Relaxed surfaces of Ta5Ni13Pd2 (I4/m)

Miller indices refer to the conventional cell with roughly a = 8.2 Å, c = 7.5 Å. A slab's termination, or an adsorbate's site, needn't be the most stable one. Unless it was free, the lattice is the bulk crystal's, which may come from another functional.

A (001) slab (26 Ni, 4 Pd and 10 Ta atoms), relaxed in RPBE with the first 20 atoms held:
40
Lattice="8.2705 0 0 0 8.2705 0 0 0 20.6592" pbc="T T F"
Pd 4.135 0 6.224
Pd 0 4.135 6.224
Ni 6.658 0.834 6.377
Ni 0.834 1.613 6.377
Ni 3.276 2.525 6.378
Ni 5.745 3.276 6.378
Ni 2.525 4.995 6.378
Ni 4.995 5.745 6.378
Ni 7.436 6.658 6.377
Ni 1.613 7.436 6.377
Ni 0 0 8.12
Ta 2.425 0.855 8.12
Ni 4.977 1.698 8.12
Ta 7.415 2.425 8.12
Ni 1.698 3.293 8.12
Ta 4.135 4.135 8.12
Ni 6.572 4.977 8.12
Ta 0.855 5.846 8.12
Ni 3.293 6.572 8.12
Ta 5.846 7.415 8.12
Pd 4.135 0 10.061
Ni 6.65 0.836 10.096
Ni 0.836 1.62 10.096
Ni 3.277 2.51 10.085
Ni 5.76 3.277 10.085
Pd 0 4.135 10.061
Ni 2.51 4.994 10.085
Ni 4.994 5.76 10.085
Ni 7.434 6.65 10.096
Ni 1.62 7.434 10.096
Ni 4.135 4.135 11.805
Ni 2.455 0.839 11.88
Ni 7.432 2.455 11.88
Ni 0.839 5.816 11.88
Ni 5.816 7.432 11.88
Ta 0 0 11.964
Ta 4.983 1.72 11.982
Ta 1.72 3.287 11.982
Ta 6.551 4.983 11.982
Ta 3.287 6.551 11.982

A (001) slab (26 Ni, 4 Pd and 10 Ta atoms), relaxed in RPBE with the first 20 atoms held:
40
Lattice="8.2705 0 0 0 8.2705 0 0 0 20.6592" pbc="T T F"
Ta 0 0 6.234
Ta 4.986 1.721 6.21
Ta 1.721 3.285 6.21
Ta 6.549 4.986 6.21
Ta 3.285 6.549 6.21
Ni 2.449 0.841 6.318
Ni 7.43 2.449 6.318
Ni 0.841 5.821 6.318
Ni 5.821 7.43 6.318
Ni 4.135 4.135 6.383
Pd 4.135 0 8.119
Ni 6.651 0.841 8.118
Ni 0.841 1.62 8.118
Ni 3.294 2.516 8.12
Ni 5.755 3.294 8.12
Pd 0 4.135 8.119
Ni 2.516 4.976 8.12
Ni 4.976 5.755 8.12
Ni 7.43 6.651 8.118
Ni 1.62 7.43 8.118
Ta 4.135 4.135 10.033
Ni 0 0 10.077
Ta 2.444 0.846 10.073
Ni 4.966 1.667 10.135
Ta 7.425 2.444 10.073
Ni 1.667 3.305 10.135
Ni 6.603 4.966 10.135
Ta 0.846 5.827 10.073
Ni 3.305 6.603 10.135
Ta 5.827 7.425 10.073
Ni 6.667 0.837 11.816
Ni 0.837 1.604 11.816
Ni 3.279 2.533 11.812
Ni 5.738 3.279 11.812
Ni 2.533 4.991 11.812
Ni 4.991 5.738 11.812
Ni 7.434 6.667 11.816
Ni 1.604 7.434 11.816
Pd 4.135 0 12.004
Pd 0 4.135 12.004

A (001) slab with O added as an adsorbate (26 Ni, 1 O, 4 Pd and 10 Ta atoms), relaxed in RPBE with the first 20 atoms held:
41
Lattice="8.2705 0 0 0 8.2705 0 0 0 20.6592" pbc="T T F"
Pd 4.135 0 6.224
Pd 0 4.135 6.224
Ni 6.658 0.834 6.377
Ni 0.834 1.613 6.377
Ni 3.276 2.525 6.378
Ni 5.745 3.276 6.378
Ni 2.525 4.995 6.378
Ni 4.995 5.745 6.378
Ni 7.436 6.658 6.377
Ni 1.613 7.436 6.377
Ni 0 0 8.12
Ta 2.425 0.855 8.12
Ni 4.977 1.698 8.12
Ta 7.415 2.425 8.12
Ni 1.698 3.293 8.12
Ta 4.135 4.135 8.12
Ni 6.572 4.977 8.12
Ta 0.855 5.846 8.12
Ni 3.293 6.572 8.12
Ta 5.846 7.415 8.12
Ni 5.801 3.257 10.015
Ni 2.516 4.994 10.042
Ni 6.636 0.834 10.086
Ni 0.839 1.63 10.081
Ni 3.263 2.481 10.063
Pd 0.035 4.155 10.072
Ni 4.99 5.775 10.051
Ni 7.426 6.667 10.097
Ni 1.615 7.426 10.131
Pd 4.112 8.252 10.089
Ni 4.209 4.06 11.666
Ta 8.23 0.129 11.94
Ni 2.432 0.863 11.924
Ni 7.441 2.519 11.881
Ta 6.477 4.968 11.939
Ni 5.8 7.412 11.9
Ta 5.018 1.696 11.956
Ni 0.62 5.947 11.951
Ta 1.798 3.419 12.073
Ta 3.239 6.372 12.07
O 1.999 5.162 13.135

A (001) slab with O added as an adsorbate (26 Ni, 1 O, 4 Pd and 10 Ta atoms), relaxed in RPBE with the first 20 atoms held:
41
Lattice="8.2705 0 0 0 8.2705 0 0 0 20.6592" pbc="T T F"
Pd 4.135 0 6.224
Pd 0 4.135 6.224
Ni 6.658 0.834 6.377
Ni 0.834 1.613 6.377
Ni 3.276 2.525 6.378
Ni 5.745 3.276 6.378
Ni 2.525 4.995 6.378
Ni 4.995 5.745 6.378
Ni 7.436 6.658 6.377
Ni 1.613 7.436 6.377
Ni 0 0 8.12
Ta 2.425 0.855 8.12
Ni 4.977 1.698 8.12
Ta 7.415 2.425 8.12
Ni 1.698 3.293 8.12
Ta 4.135 4.135 8.12
Ni 6.572 4.977 8.12
Ta 0.855 5.846 8.12
Ni 3.293 6.572 8.12
Ta 5.846 7.415 8.12
Pd 8.265 4.128 10.021
Ni 6.632 0.823 10.064
Ni 0.84 1.628 10.094
Ni 3.269 2.514 10.095
Ni 5.739 3.284 10.105
Ni 2.521 4.982 10.104
Ni 4.997 5.749 10.093
Ni 7.434 6.636 10.091
Ni 1.629 7.425 10.101
Pd 4.131 8.269 10.059
Ni 7.359 2.374 11.824
Ta 8.264 0.024 11.923
Ni 2.423 0.846 11.899
Ni 4.122 4.131 11.858
Ni 0.905 5.905 11.877
Ni 5.851 7.408 11.886
Ta 4.901 1.696 11.978
Ta 1.628 3.327 12.048
Ta 3.393 6.569 11.971
Ta 6.636 4.942 12.05
O 0.122 4.385 13.003

A (001) slab with O added as an adsorbate (26 Ni, 1 O, 4 Pd and 10 Ta atoms), relaxed in RPBE with the first 20 atoms held:
41
Lattice="8.2705 0 0 0 8.2705 0 0 0 20.6592" pbc="T T F"
Pd 4.135 0 6.224
Pd 0 4.135 6.224
Ni 6.658 0.834 6.377
Ni 0.834 1.613 6.377
Ni 3.276 2.525 6.378
Ni 5.745 3.276 6.378
Ni 2.525 4.995 6.378
Ni 4.995 5.745 6.378
Ni 7.436 6.658 6.377
Ni 1.613 7.436 6.377
Ni 0 0 8.12
Ta 2.425 0.855 8.12
Ni 4.977 1.698 8.12
Ta 7.415 2.425 8.12
Ni 1.698 3.293 8.12
Ta 4.135 4.135 8.12
Ni 6.572 4.977 8.12
Ta 0.855 5.846 8.12
Ni 3.293 6.572 8.12
Ta 5.846 7.415 8.12
Ni 5.732 3.298 10.041
Ni 6.658 0.831 10.092
Ni 0.823 1.629 10.058
Ni 3.251 2.499 10.092
Pd 0.008 4.162 10.071
Ni 2.506 4.991 10.072
Ni 4.991 5.756 10.083
Ni 7.435 6.664 10.106
Ni 1.61 7.436 10.116
Pd 4.139 8.252 10.054
Ni 7.323 2.537 11.805
Ni 4.101 4.083 11.813
Ni 2.598 0.741 11.895
Ta 5.014 1.712 11.945
Ni 0.835 5.847 11.921
Ni 5.832 7.471 11.9
Ta 0.048 0.127 12.045
Ta 6.522 5.033 11.969
Ta 3.316 6.458 11.962
Ta 1.633 3.188 12.058
O 1.201 1.497 13.096
